Relaxed surfaces of Sc3CdC (Pm-3m)

Miller indices refer to the conventional cell with roughly a = 4.6 Å. A slab's termination, or an adsorbate's site, needn't be the most stable one. Unless it was free, the lattice is the bulk crystal's, which may come from another functional.

A (100) slab (3 C, 3 Cd and 9 Sc atoms, net moment 0.4 μB), relaxed in r2SCAN with the first 5 atoms held:
15
Lattice="4.5521 0 0 0 4.5521 0 0 0 26.2803" pbc="T T F"
Cd 0 0 12.002
Sc 2.276 2.276 12.002
Sc 2.276 0 14.278
Sc 0 2.276 14.278
C 2.276 2.276 14.278
Sc 2.276 2.276 7.564
Cd 0 0 7.696
C 2.276 2.276 9.679
Sc 2.276 0 9.77
Sc 0 2.276 9.77
Sc 2.276 2.276 16.544
Cd 0 0 16.59
Sc 2.276 0 18.744
Sc 0 2.276 18.744
C 2.276 2.276 18.751

A (310) slab (8 C, 8 Cd and 24 Sc atoms, net moment 1.3 μB), relaxed in r2SCAN with the first 15 atoms held:
40
Lattice="4.5521 0 0 0 14.3951 0 0 0 27.1358" pbc="T T F"
Sc 2.276 2.159 11.769
Sc 2.276 9.357 11.769
Sc 0 0 12.488
C 2.276 0 12.488
Cd 0 7.198 12.488
Sc 2.276 5.038 13.208
Sc 2.276 12.236 13.208
Cd 0 2.879 13.928
Sc 0 10.077 13.928
C 2.276 10.077 13.928
Sc 2.276 0.72 14.648
Sc 2.276 7.917 14.648
Sc 0 5.758 15.367
C 2.276 5.758 15.367
Cd 0 12.956 15.367
Sc 2.276 0.564 7.644
C 2.276 12.976 8.227
Sc 0 12.904 8.342
Sc 2.276 3.601 9.019
Sc 2.276 10.774 8.957
Cd 0 1.498 9.468
Sc 0 8.65 9.638
C 2.276 8.669 9.666
Sc 2.276 6.567 10.419
Sc 2.276 13.625 10.387
C 2.276 4.337 10.979
Sc 0 4.334 11.11
Cd 0 11.507 11.056
Sc 2.276 3.585 15.98
Sc 2.276 10.693 16.181
Cd 0 8.533 16.637
Sc 0 1.462 16.734
C 2.276 1.478 16.876
Sc 2.276 6.422 17.411
Sc 2.276 13.64 17.555
Cd 0 4.267 17.971
C 2.276 11.606 18.109
Sc 0 11.479 18.224
Sc 2.276 2.355 18.802
Cd 0 0.278 19.45

A (210) slab (10 C, 10 Cd and 30 Sc atoms, net moment 4.6 μB), relaxed in r2SCAN:
50
Lattice="9.1043 0 0 0 10.1789 0 0 0 25.0789" pbc="T T F"
Sc 2.249 0.998 7.674
Cd 9.085 5.847 7.767
C 2.298 9.259 8.441
Sc 9.003 9.179 8.48
Sc 4.655 9.306 8.538
Sc 2.409 4.095 8.643
Sc 6.763 3.815 8.686
C 6.825 9.065 8.661
Cd 0.1 2.125 9.484
Cd 4.447 2.091 9.517
Sc 6.784 7.148 9.542
Sc 2.306 7.219 9.485
Sc 6.874 0.167 10.389
C 6.807 5.022 10.448
Sc 2.239 0.009 10.508
C 2.28 5.125 10.483
Sc 9.1 5.068 10.594
Sc 4.55 5.084 10.654
Cd 4.547 8.13 11.474
Cd 9.103 8.133 11.456
Sc 2.273 3.086 11.643
Sc 6.833 3.068 11.628
C 2.274 1.022 12.524
Sc 4.555 1.006 12.497
Sc 2.272 6.139 12.535
Sc 6.824 6.076 12.544
Sc 0.003 1.03 12.582
C 6.827 1.014 12.555
Sc 6.825 9.129 13.436
Sc 2.281 9.146 13.451
Cd 4.55 4.082 13.623
Cd 9.099 4.085 13.604
Sc 9.103 7.13 14.425
Sc 4.548 7.147 14.485
Sc 6.792 2.027 14.571
C 6.832 7.09 14.595
C 2.255 7.193 14.631
Sc 2.322 1.869 14.69
Sc 2.232 5.067 15.537
Sc 6.858 4.996 15.594
Cd 4.652 10.09 15.595
Cd 8.999 10.124 15.562
C 2.273 3.15 16.418
Sc 6.961 8.12 16.436
Sc 2.211 8.4 16.393
Sc 0.102 2.909 16.541
Sc 4.451 3.035 16.599
C 6.85 2.956 16.638
Cd 4.533 6.368 17.312
Sc 6.801 1.038 17.405
